Relaxed structures from a DFT study of Si at the Σ7 (0001) twist grain boundary in hcp Ru

They can include metastable forms and reference structures, such as a clean host or a free molecule. Learned potentials proposed many of the starting structures, and made any amorphous part.

A periodic cell (Ru251Si), relaxed in r2SCAN with the first 42 atoms held:
252
Lattice="12.3917 0 0 -6.1959 10.7316 0 0 0 25.8435" pbc="T T T"
Ru 8.261 0 1.094
Ru 2.065 3.577 1.094
Ru -4.131 7.154 1.094
Ru 5.596 0.525 1.155
Ru 2.943 1.006 1.155
Ru 0.365 1.547 1.186
Ru 10.049 2.046 1.155
Ru 7.354 2.487 1.186
Ru 4.674 3.119 1.186
Ru -0.6 4.102 1.155
Ru 9.139 4.584 1.155
Ru 6.561 5.124 1.186
Ru 3.853 5.623 1.155
Ru 1.158 6.065 1.186
Ru -1.523 6.697 1.186
Ru 5.596 7.679 1.155
Ru 2.943 8.161 1.155
Ru 0.365 8.702 1.186
Ru -2.343 9.2 1.155
Ru -5.039 9.642 1.186
Ru 4.674 10.274 1.186
Ru 4.131 0 24.749
Ru 6.796 0.525 24.688
Ru 9.449 1.006 24.688
Ru -0.365 1.547 24.658
Ru 2.343 2.046 24.688
Ru 5.038 2.487 24.658
Ru 7.718 3.119 24.658
Ru -2.065 3.577 24.749
Ru 0.6 4.102 24.688
Ru 3.253 4.584 24.688
Ru 5.831 5.124 24.658
Ru 8.539 5.623 24.688
Ru -1.158 6.065 24.658
Ru 1.522 6.697 24.658
Ru 4.131 7.154 24.749
Ru 6.796 7.679 24.688
Ru -2.943 8.161 24.688
Ru -0.365 8.702 24.658
Ru 2.343 9.2 24.688
Ru 5.038 9.642 24.658
Ru -4.674 10.274 24.658
Ru 4.129 0 3.3
Ru 1.484 0.495 3.256
Ru 11.22 1.04 3.255
Ru 8.563 1.527 3.255
Ru 5.881 2.044 3.256
Ru 3.236 2.552 3.257
Ru 0.59 3.076 3.255
Ru -2.066 3.578 3.308
Ru 7.681 4.071 3.255
Ru 5.024 4.616 3.256
Ru 2.367 5.105 3.257
Ru -0.316 5.621 3.255
Ru -2.961 6.129 3.254
Ru 6.786 6.654 3.257
Ru 4.13 7.155 3.3
Ru 1.485 7.649 3.255
Ru -1.172 8.193 3.256
Ru -3.829 8.682 3.257
Ru 5.88 9.198 3.256
Ru 3.235 9.706 3.256
Ru 0.59 10.23 3.257
Ru 8.259 -0.001 5.365
Ru 5.604 0.509 5.381
Ru 2.953 1.022 5.382
Ru 0.3 1.533 5.401
Ru 10.029 2.045 5.38
Ru 7.373 2.55 5.4
Ru 4.716 3.073 5.394
Ru 2.066 3.576 5.365
Ru -0.591 4.087 5.381
Ru 9.147 4.6 5.381
Ru 6.496 5.11 5.391
Ru 3.834 5.623 5.381
Ru 1.176 6.127 5.391
Ru -1.48 6.648 5.4
Ru -4.131 7.155 5.365
Ru 5.604 7.664 5.381
Ru 2.952 8.176 5.381
Ru 0.302 8.687 5.395
Ru -2.363 9.201 5.381
Ru -5.02 9.703 5.394
Ru 4.717 10.226 5.391
Ru 1.474 0.505 7.535
Ru 11.211 1.03 7.529
Ru 8.553 1.531 7.536
Ru 5.892 2.046 7.535
Ru 3.241 2.555 7.542
Ru 0.589 3.066 7.536
Ru 7.674 4.083 7.529
Ru 5.017 4.605 7.532
Ru 2.359 5.111 7.543
Ru -0.305 5.619 7.528
Ru -2.954 6.133 7.536
Ru 6.782 6.644 7.543
Ru 1.476 7.659 7.532
Ru -1.178 8.181 7.535
Ru -3.837 8.686 7.542
Ru 5.891 9.199 7.532
Ru 3.243 9.708 7.543
Ru 0.588 10.222 7.542
Ru 4.128 0 7.558
Ru 10.324 3.577 7.567
Ru 4.128 7.154 7.561
Ru 2.064 3.579 9.619
Ru 8.257 7.154 9.619
Ru 2.064 10.73 9.619
Ru 5.6 0.506 9.664
Ru 2.955 1.021 9.664
Ru 0.31 1.529 9.669
Ru 10.018 2.063 9.663
Ru 7.362 2.541 9.668
Ru 4.706 3.082 9.67
Ru -0.603 4.069 9.663
Ru 9.166 4.599 9.664
Ru 6.516 5.111 9.669
Ru 3.831 5.625 9.67
Ru 1.165 6.107 9.668
Ru -1.483 6.659 9.668
Ru 5.601 7.661 9.671
Ru 2.954 8.176 9.67
Ru 0.313 8.689 9.67
Ru -2.365 9.204 9.664
Ru -5.027 9.69 9.669
Ru 4.704 10.244 9.669
Ru 1.518 0.452 11.739
Ru 5.824 2.033 11.74
Ru 5.059 4.665 11.738
Ru 1.506 7.59 11.737
Ru -1.156 8.244 11.738
Ru 5.816 9.207 11.739
Ru 4.128 0 11.827
Ru 11.225 1.118 11.762
Ru 8.498 1.509 11.766
Ru 3.23 2.568 11.763
Ru 0.635 3.031 11.766
Ru 7.742 4.025 11.762
Ru 2.342 5.106 11.767
Ru -0.389 5.588 11.763
Ru -2.947 6.19 11.766
Ru 6.794 6.632 11.766
Ru 4.128 7.155 11.832
Ru -3.845 8.669 11.764
Ru 3.246 9.723 11.766
Ru 0.606 10.224 11.763
Si 10.323 3.577 11.854
Ru 2.07 3.583 14.018
Ru 8.257 7.154 14.018
Ru 2.071 10.725 14.017
Ru 10.876 0.451 14.127
Ru 1.16 1.095 14.103
Ru 3.856 1.531 14.077
Ru 6.569 2.026 14.102
Ru 9.151 2.567 14.053
Ru -0.601 3.06 14.054
Ru 4.678 4.034 14.111
Ru 7.349 4.666 14.127
Ru -2.348 5.101 14.053
Ru 0.372 5.611 14.126
Ru 2.943 6.148 14.077
Ru 5.597 6.625 14.078
Ru -1.525 7.609 14.103
Ru 1.159 8.241 14.11
Ru 3.859 8.686 14.077
Ru 6.563 9.184 14.109
Ru -3.25 9.724 14.077
Ru -0.598 10.206 14.077
Ru 4.133 0 16.217
Ru 6.791 0.502 16.178
Ru 9.435 1.027 16.175
Ru -0.312 1.539 16.174
Ru 2.37 2.051 16.178
Ru 5.029 2.538 16.175
Ru 7.689 3.08 16.174
Ru -2.063 3.577 16.204
Ru 0.593 4.078 16.176
Ru 3.24 4.603 16.18
Ru 5.88 5.112 16.179
Ru 8.568 5.626 16.176
Ru -1.173 6.112 16.173
Ru 1.491 6.662 16.178
Ru 4.133 7.154 16.22
Ru 6.789 7.655 16.18
Ru -2.957 8.178 16.178
Ru -0.313 8.687 16.175
Ru 2.371 9.204 16.18
Ru 5.028 9.688 16.178
Ru -4.708 10.237 16.175
Ru 10.915 0.506 18.307
Ru 1.178 1.027 18.314
Ru 3.836 1.53 18.302
Ru 6.499 2.043 18.314
Ru 9.153 2.556 18.299
Ru -0.594 3.069 18.3
Ru 2.067 3.577 18.287
Ru 4.718 4.081 18.314
Ru 7.375 4.603 18.307
Ru -2.36 5.104 18.3
Ru 0.301 5.62 18.307
Ru 2.955 6.131 18.304
Ru 5.606 6.645 18.304
Ru -4.13 7.154 18.287
Ru -1.478 7.659 18.314
Ru 1.178 8.181 18.314
Ru 3.835 8.685 18.304
Ru 6.499 9.197 18.314
Ru -3.243 9.709 18.301
Ru -0.591 10.221 18.302
Ru 2.066 10.73 18.287
Ru 4.132 0 20.478
Ru 6.788 0.509 20.461
Ru 9.441 1.023 20.462
Ru -0.301 1.533 20.451
Ru 2.363 2.045 20.461
Ru 5.021 2.549 20.452
Ru 7.676 3.072 20.451
Ru -2.064 3.577 20.476
Ru 0.592 4.086 20.461
Ru 3.244 4.6 20.463
Ru 5.896 5.11 20.451
Ru 8.559 5.622 20.461
Ru -1.176 6.126 20.451
Ru 1.479 6.648 20.451
Ru 4.132 7.154 20.48
Ru 6.788 7.663 20.463
Ru -2.952 8.177 20.462
Ru -0.301 8.687 20.452
Ru 2.363 9.201 20.463
Ru 5.02 9.705 20.451
Ru -4.716 10.227 20.452
Ru 8.261 0 22.546
Ru 2.064 3.576 22.545
Ru -4.13 7.153 22.546
Ru 10.906 0.494 22.589
Ru 1.17 1.039 22.588
Ru 3.827 1.526 22.588
Ru 6.51 2.043 22.588
Ru 9.155 2.551 22.587
Ru -0.592 3.075 22.587
Ru 4.71 4.071 22.588
Ru 7.367 4.616 22.589
Ru -2.369 5.103 22.587
Ru 0.314 5.62 22.589
Ru 2.959 6.128 22.588
Ru 5.605 6.652 22.587
Ru -1.486 7.648 22.588
Ru 1.17 8.193 22.589
Ru 3.827 8.681 22.587
Ru 6.51 9.197 22.589
Ru -3.237 9.705 22.588
Ru -0.592 10.23 22.587

A periodic cell (Ru251Si), relaxed in r2SCAN with the first 42 atoms held:
252
Lattice="12.3917 0 0 -6.1959 10.7316 0 0 0 25.8435" pbc="T T T"
Ru 8.261 0 1.094
Ru 2.065 3.577 1.094
Ru -4.131 7.154 1.094
Ru 5.596 0.525 1.155
Ru 2.943 1.006 1.155
Ru 0.365 1.547 1.186
Ru 10.049 2.046 1.155
Ru 7.354 2.487 1.186
Ru 4.674 3.119 1.186
Ru -0.6 4.102 1.155
Ru 9.139 4.584 1.155
Ru 6.561 5.124 1.186
Ru 3.853 5.623 1.155
Ru 1.158 6.065 1.186
Ru -1.523 6.697 1.186
Ru 5.596 7.679 1.155
Ru 2.943 8.161 1.155
Ru 0.365 8.702 1.186
Ru -2.343 9.2 1.155
Ru -5.039 9.642 1.186
Ru 4.674 10.274 1.186
Ru 4.131 0 24.749
Ru 6.796 0.525 24.688
Ru 9.449 1.006 24.688
Ru -0.365 1.547 24.658
Ru 2.343 2.046 24.688
Ru 5.038 2.487 24.658
Ru 7.718 3.119 24.658
Ru -2.065 3.577 24.749
Ru 0.6 4.102 24.688
Ru 3.253 4.584 24.688
Ru 5.831 5.124 24.658
Ru 8.539 5.623 24.688
Ru -1.158 6.065 24.658
Ru 1.522 6.697 24.658
Ru 4.131 7.154 24.749
Ru 6.796 7.679 24.688
Ru -2.943 8.161 24.688
Ru -0.365 8.702 24.658
Ru 2.343 9.2 24.688
Ru 5.038 9.642 24.658
Ru -4.674 10.274 24.658
Ru 4.132 0.004 3.299
Ru 1.487 0.498 3.255
Ru 11.222 1.043 3.254
Ru 8.566 1.532 3.264
Ru 5.882 2.047 3.252
Ru 3.237 2.555 3.255
Ru 0.594 3.08 3.254
Ru -2.067 3.582 3.301
Ru 7.685 4.075 3.258
Ru 5.026 4.621 3.252
Ru 2.37 5.108 3.256
Ru -0.313 5.624 3.262
Ru -2.959 6.129 3.258
Ru 6.789 6.656 3.263
Ru 4.132 7.159 3.3
Ru 1.488 7.652 3.255
Ru -1.168 8.198 3.253
Ru -3.827 8.686 3.255
Ru 5.883 9.202 3.255
Ru 3.238 9.71 3.257
Ru 0.593 10.234 3.256
Ru 8.266 0.007 5.367
Ru 5.61 0.516 5.38
Ru 2.957 1.03 5.381
Ru 0.307 1.54 5.395
Ru 10.034 2.051 5.381
Ru 7.375 2.552 5.387
Ru 4.721 3.079 5.391
Ru 2.071 3.584 5.363
Ru -0.584 4.093 5.378
Ru 9.155 4.606 5.405
Ru 6.501 5.117 5.389
Ru 3.84 5.629 5.38
Ru 1.182 6.132 5.394
Ru -1.471 6.66 5.384
Ru -4.128 7.164 5.364
Ru 5.611 7.671 5.382
Ru 2.958 8.183 5.381
Ru 0.305 8.695 5.391
Ru -2.357 9.208 5.383
Ru -5.015 9.711 5.392
Ru 4.723 10.234 5.392
Ru 1.485 0.516 7.531
Ru 11.22 1.043 7.53
Ru 8.559 1.536 7.538
Ru 5.898 2.057 7.529
Ru 3.249 2.569 7.542
Ru 0.595 3.081 7.542
Ru -2.07 3.596 7.535
Ru 7.692 4.095 7.519
Ru 5.026 4.616 7.53
Ru 2.373 5.12 7.541
Ru -0.291 5.635 7.528
Ru -2.947 6.135 7.521
Ru 6.788 6.659 7.538
Ru 1.486 7.672 7.529
Ru -1.172 8.192 7.532
Ru -3.827 8.699 7.54
Ru 5.899 9.213 7.531
Ru 3.249 9.72 7.54
Ru 0.596 10.232 7.542
Ru 4.14 0.011 7.559
Ru 4.137 7.166 7.558
Ru 8.269 0.009 9.623
Ru 2.064 3.593 9.622
Ru -4.129 7.166 9.625
Ru 5.621 0.53 9.668
Ru 2.97 1.042 9.663
Ru 0.322 1.549 9.665
Ru 10.016 2.07 9.668
Ru 7.378 2.541 9.672
Ru 4.721 3.098 9.668
Ru -0.593 4.11 9.669
Si 9.191 4.651 9.663
Ru 6.54 5.135 9.663
Ru 3.858 5.638 9.667
Ru 1.186 6.129 9.665
Ru -1.469 6.664 9.668
Ru 5.611 7.674 9.665
Ru 2.972 8.195 9.664
Ru 0.317 8.692 9.667
Ru -2.356 9.219 9.668
Ru -5.009 9.699 9.667
Ru 4.712 10.272 9.668
Ru 1.532 0.479 11.733
Ru 11.246 1.111 11.735
Ru 5.845 2.051 11.744
Ru 7.797 4.077 11.71
Ru 5.067 4.689 11.737
Ru -0.333 5.638 11.74
Ru 1.537 7.63 11.735
Ru -1.139 8.268 11.736
Ru 5.842 9.209 11.733
Ru 4.145 0.016 11.825
Ru 8.546 1.539 11.775
Ru 3.267 2.59 11.769
Ru 0.607 3.073 11.76
Ru 2.363 5.123 11.76
Ru -2.935 6.176 11.79
Ru 6.799 6.651 11.764
Ru 4.142 7.167 11.831
Ru -3.845 8.703 11.762
Ru 3.267 9.743 11.772
Ru 0.608 10.222 11.766
Ru -2.027 3.59 11.866
Ru 2.058 3.562 14.017
Ru 8.261 7.142 14.015
Ru 2.06 10.714 14.02
Ru 10.859 0.435 14.106
Ru 1.149 1.067 14.11
Ru 3.839 1.517 14.077
Ru 6.552 2.01 14.112
Ru 9.123 2.552 14.085
Ru -0.616 3.03 14.057
Ru 4.66 4.013 14.102
Ru 7.336 4.63 14.095
Ru -2.356 5.092 14.069
Ru 0.352 5.589 14.112
Ru 2.936 6.135 14.079
Ru 5.584 6.607 14.076
Ru -1.537 7.583 14.097
Ru 1.147 8.223 14.108
Ru 3.842 8.672 14.08
Ru 6.55 9.164 14.107
Ru -3.259 9.711 14.079
Ru -0.612 10.187 14.075
Ru 6.778 0.484 16.181
Ru 9.426 1.011 16.178
Ru -0.323 1.518 16.178
Ru 2.358 2.037 16.176
Ru 5.016 2.524 16.175
Ru 7.672 3.069 16.177
Ru 10.319 3.561 16.225
Ru 0.58 4.059 16.178
Ru 3.228 4.589 16.175
Ru 5.872 5.096 16.176
Ru 8.55 5.61 16.169
Ru -1.183 6.097 16.172
Ru 1.476 6.644 16.177
Ru 4.124 7.14 16.221
Ru 6.778 7.638 16.178
Ru -2.966 8.164 16.173
Ru -0.324 8.672 16.177
Ru 2.359 9.189 16.178
Ru 5.017 9.678 16.177
Ru -4.719 10.221 16.175
Ru -2.072 10.716 16.218
Ru 10.906 0.492 18.317
Ru 1.169 1.015 18.313
Ru 3.826 1.519 18.301
Ru 6.489 2.031 18.314
Ru 9.141 2.542 18.304
Ru -0.598 3.055 18.303
Ru 2.058 3.566 18.284
Ru 4.709 4.071 18.312
Ru 7.364 4.593 18.314
Ru -2.371 5.096 18.303
Ru 0.294 5.608 18.316
Ru 2.945 6.12 18.302
Ru 5.597 6.632 18.304
Ru 8.255 7.142 18.282
Ru -1.487 7.647 18.312
Ru 1.169 8.17 18.313
Ru 3.827 8.673 18.303
Ru 6.491 9.185 18.313
Ru -3.25 9.696 18.302
Ru -0.599 10.21 18.303
Ru 2.058 10.719 18.286
Ru -1.181 6.119 20.449
Ru 6.783 0.502 20.462
Ru 9.434 1.015 20.462
Ru -0.305 1.525 20.452
Ru 2.358 2.039 20.462
Ru 5.014 2.542 20.451
Ru 7.67 3.064 20.45
Ru 10.322 3.57 20.48
Ru 0.588 4.078 20.462
Ru 3.239 4.592 20.462
Ru 5.89 5.103 20.452
Ru 8.553 5.616 20.461
Ru 1.475 6.641 20.451
Ru 4.126 7.147 20.48
Ru 6.783 7.656 20.462
Ru -2.957 8.169 20.462
Ru -0.306 8.68 20.452
Ru 2.357 9.193 20.463
Ru 5.015 9.696 20.453
Ru -4.721 10.218 20.452
Ru -2.07 10.724 20.479
Ru 2.062 3.573 22.546
Ru 8.259 7.149 22.545
Ru 2.062 10.727 22.545
Ru 10.903 0.49 22.589
Ru 1.168 1.035 22.589
Ru 3.824 1.522 22.587
Ru 6.508 2.039 22.589
Ru 9.152 2.547 22.587
Ru -0.595 3.072 22.586
Ru 4.707 4.068 22.588
Ru 7.364 4.612 22.589
Ru -2.371 5.1 22.587
Ru 0.312 5.616 22.589
Ru 2.956 6.124 22.588
Ru 5.601 6.649 22.587
Ru -1.489 7.645 22.588
Ru 1.168 8.189 22.589
Ru 3.825 8.677 22.588
Ru 6.508 9.194 22.588
Ru -3.24 9.701 22.588
Ru -0.594 10.227 22.587

A periodic cell (Ru251Si), relaxed in r2SCAN with the first 42 atoms held:
252
Lattice="12.3917 0 0 -6.1959 10.7316 0 0 0 25.8435" pbc="T T T"
Ru 8.261 0 1.094
Ru 2.065 3.577 1.094
Ru -4.131 7.154 1.094
Ru 5.596 0.525 1.155
Ru 2.943 1.006 1.155
Ru 0.365 1.547 1.186
Ru 10.049 2.046 1.155
Ru 7.354 2.487 1.186
Ru 4.674 3.119 1.186
Ru -0.6 4.102 1.155
Ru 9.139 4.584 1.155
Ru 6.561 5.124 1.186
Ru 3.853 5.623 1.155
Ru 1.158 6.065 1.186
Ru -1.523 6.697 1.186
Ru 5.596 7.679 1.155
Ru 2.943 8.161 1.155
Ru 0.365 8.702 1.186
Ru -2.343 9.2 1.155
Ru -5.039 9.642 1.186
Ru 4.674 10.274 1.186
Ru 4.131 0 24.749
Ru 6.796 0.525 24.688
Ru 9.449 1.006 24.688
Ru -0.365 1.547 24.658
Ru 2.343 2.046 24.688
Ru 5.038 2.487 24.658
Ru 7.718 3.119 24.658
Ru -2.065 3.577 24.749
Ru 0.6 4.102 24.688
Ru 3.253 4.584 24.688
Ru 5.831 5.124 24.658
Ru 8.539 5.623 24.688
Ru -1.158 6.065 24.658
Ru 1.522 6.697 24.658
Ru 4.131 7.154 24.749
Ru 6.796 7.679 24.688
Ru -2.943 8.161 24.688
Ru -0.365 8.702 24.658
Ru 2.343 9.2 24.688
Ru 5.038 9.642 24.658
Ru -4.674 10.274 24.658
Ru 4.134 0.009 3.306
Ru 1.488 0.5 3.254
Ru 11.223 1.046 3.255
Ru 8.566 1.535 3.254
Ru 5.881 2.052 3.257
Ru 3.24 2.558 3.259
Ru 0.593 3.083 3.255
Ru -2.063 3.584 3.299
Ru 7.683 4.078 3.261
Ru 5.026 4.621 3.258
Ru 2.371 5.111 3.262
Ru -0.313 5.627 3.255
Ru -2.958 6.135 3.257
Ru 6.79 6.66 3.254
Ru 4.132 7.162 3.298
Ru 1.488 7.655 3.255
Ru -1.17 8.2 3.255
Ru -3.826 8.688 3.256
Ru 5.883 9.204 3.255
Ru 3.237 9.712 3.256
Ru 0.592 10.236 3.255
Ru 8.267 0.012 5.365
Ru 5.61 0.521 5.379
Ru 2.956 1.034 5.381
Ru 0.306 1.546 5.394
Ru 10.035 2.059 5.38
Ru 7.379 2.562 5.389
Ru 4.721 3.084 5.413
Ru 2.068 3.591 5.364
Ru -0.586 4.098 5.38
Ru 9.153 4.611 5.382
Ru 6.506 5.125 5.389
Ru 3.837 5.637 5.378
Ru 1.182 6.138 5.394
Ru -1.473 6.662 5.391
Ru -4.127 7.168 5.364
Ru 5.609 7.676 5.384
Ru 2.958 8.189 5.38
Ru 0.307 8.701 5.392
Ru -2.357 9.213 5.383
Ru -5.014 9.716 5.393
Ru 4.722 10.239 5.391
Ru 1.484 0.53 7.531
Ru 11.22 1.052 7.532
Ru 8.562 1.552 7.54
Ru 5.893 2.069 7.517
Ru 3.259 2.574 7.525
Ru 0.598 3.089 7.544
Ru 7.686 4.104 7.529
Ru 5.023 4.615 7.518
Ru 2.366 5.132 7.541
Ru -0.295 5.642 7.529
Ru -2.944 6.153 7.538
Ru 6.792 6.666 7.541
Ru 1.483 7.683 7.532
Ru -1.17 8.201 7.529
Ru -3.829 8.704 7.541
Ru 5.902 9.219 7.531
Ru 3.249 9.73 7.541
Ru 0.596 10.245 7.541
Ru 4.137 0.013 7.557
Ru -2.056 3.598 7.559
Ru 4.137 7.17 7.561
Ru 8.269 0.026 9.623
Si 4.708 3.153 9.642
Ru 2.084 3.611 9.632
Ru -4.125 7.171 9.62
Ru 5.603 0.529 9.674
Ru 2.983 1.044 9.663
Ru 0.322 1.563 9.671
Ru 10.015 2.078 9.666
Ru 7.367 2.583 9.67
Ru -0.57 4.106 9.666
Ru 9.171 4.633 9.662
Ru 6.53 5.133 9.673
Ru 3.832 5.64 9.683
Ru 1.181 6.145 9.667
Ru -1.475 6.688 9.666
Ru 5.612 7.689 9.665
Ru 2.974 8.203 9.659
Ru 0.316 8.736 9.668
Ru -2.358 9.226 9.665
Ru -5.006 9.736 9.666
Ru 4.718 10.269 9.663
Ru 1.538 0.503 11.735
Ru 11.237 1.129 11.739
Ru 5.792 2.132 11.721
Ru 7.739 4.074 11.737
Ru -0.346 5.643 11.737
Ru 6.817 6.68 11.749
Ru 1.526 7.663 11.727
Ru -1.147 8.283 11.743
Ru 5.848 9.228 11.732
Ru 4.138 0.013 11.837
Ru 8.54 1.561 11.763
Ru 3.294 2.635 11.769
Ru 0.602 3.089 11.765
Ru -2.049 3.604 11.826
Ru 5.081 4.772 11.807
Ru 2.335 5.139 11.771
Ru -2.927 6.186 11.773
Ru 4.137 7.199 11.819
Ru -3.84 8.719 11.762
Ru 3.265 9.761 11.769
Ru 0.6 10.247 11.768
Ru 2.061 3.538 14.006
Ru 5.568 6.575 14.043
Ru 8.265 7.128 14.018
Ru 2.066 10.704 14.013
Ru 10.863 0.423 14.103
Ru 1.142 1.049 14.111
Ru 3.832 1.494 14.088
Ru 6.559 1.981 14.08
Ru 9.138 2.544 14.081
Ru -0.616 3.018 14.072
Ru 4.636 3.966 14.093
Ru 7.346 4.624 14.112
Ru -2.36 5.087 14.078
Ru 0.353 5.573 14.115
Ru 2.932 6.125 14.088
Ru -1.532 7.574 14.104
Ru 1.149 8.203 14.112
Ru 3.841 8.662 14.075
Ru 6.546 9.146 14.109
Ru -3.26 9.691 14.085
Ru -0.614 10.174 14.077
Ru 6.779 0.47 16.177
Ru 9.426 0.999 16.174
Ru -0.323 1.508 16.18
Ru 2.356 2.025 16.177
Ru 5.02 2.507 16.174
Ru 7.67 3.05 16.166
Ru 10.32 3.552 16.219
Ru 0.58 4.05 16.183
Ru 3.231 4.574 16.172
Ru 5.869 5.079 16.172
Ru 8.551 5.602 16.176
Ru -1.18 6.089 16.178
Ru 1.477 6.632 16.18
Ru 4.128 7.126 16.213
Ru 6.776 7.622 16.175
Ru -2.966 8.151 16.176
Ru -0.322 8.661 16.181
Ru 2.36 9.179 16.176
Ru 5.017 9.664 16.175
Ru -4.72 10.207 16.176
Ru -2.071 10.704 16.222
Ru 10.905 0.484 18.312
Ru 1.169 1.005 18.314
Ru 3.826 1.51 18.302
Ru 6.49 2.021 18.312
Ru 9.141 2.534 18.3
Ru -0.599 3.047 18.304
Ru 2.058 3.557 18.284
Ru 4.71 4.059 18.311
Ru 7.365 4.582 18.313
Ru -2.371 5.088 18.301
Ru 0.294 5.599 18.316
Ru 2.947 6.111 18.305
Ru 5.598 6.622 18.3
Ru 8.253 7.134 18.286
Ru -1.486 7.639 18.315
Ru 1.17 8.161 18.315
Ru 3.828 8.663 18.3
Ru 6.49 9.175 18.311
Ru -3.25 9.688 18.303
Ru -0.597 10.2 18.305
Ru 2.058 10.711 18.285
Ru 7.671 3.059 20.448
Ru 6.784 0.496 20.462
Ru 9.435 1.01 20.462
Ru -0.306 1.52 20.452
Ru 2.358 2.033 20.461
Ru 5.014 2.536 20.451
Ru 10.322 3.564 20.479
Ru 0.587 4.072 20.462
Ru 3.239 4.586 20.461
Ru 5.89 5.096 20.452
Ru 8.553 5.61 20.461
Ru -1.182 6.114 20.452
Ru 1.475 6.636 20.45
Ru 4.127 7.141 20.477
Ru 6.782 7.651 20.462
Ru -2.957 8.164 20.463
Ru -0.306 8.674 20.453
Ru 2.359 9.188 20.462
Ru 5.015 9.69 20.45
Ru -4.721 10.213 20.452
Ru -2.07 10.718 20.479
Ru 2.063 3.57 22.545
Ru 8.258 7.147 22.546
Ru 2.063 10.724 22.546
Ru 10.903 0.487 22.588
Ru 1.168 1.032 22.589
Ru 3.825 1.52 22.587
Ru 6.508 2.037 22.588
Ru 9.152 2.544 22.588
Ru -0.595 3.069 22.587
Ru 4.707 4.065 22.588
Ru 7.364 4.609 22.589
Ru -2.372 5.097 22.587
Ru 0.312 5.613 22.588
Ru 2.956 6.121 22.588
Ru 5.602 6.646 22.585
Ru -1.488 7.642 22.589
Ru 1.168 8.186 22.588
Ru 3.825 8.674 22.587
Ru 6.508 9.191 22.589
Ru -3.24 9.699 22.588
Ru -0.594 10.224 22.586
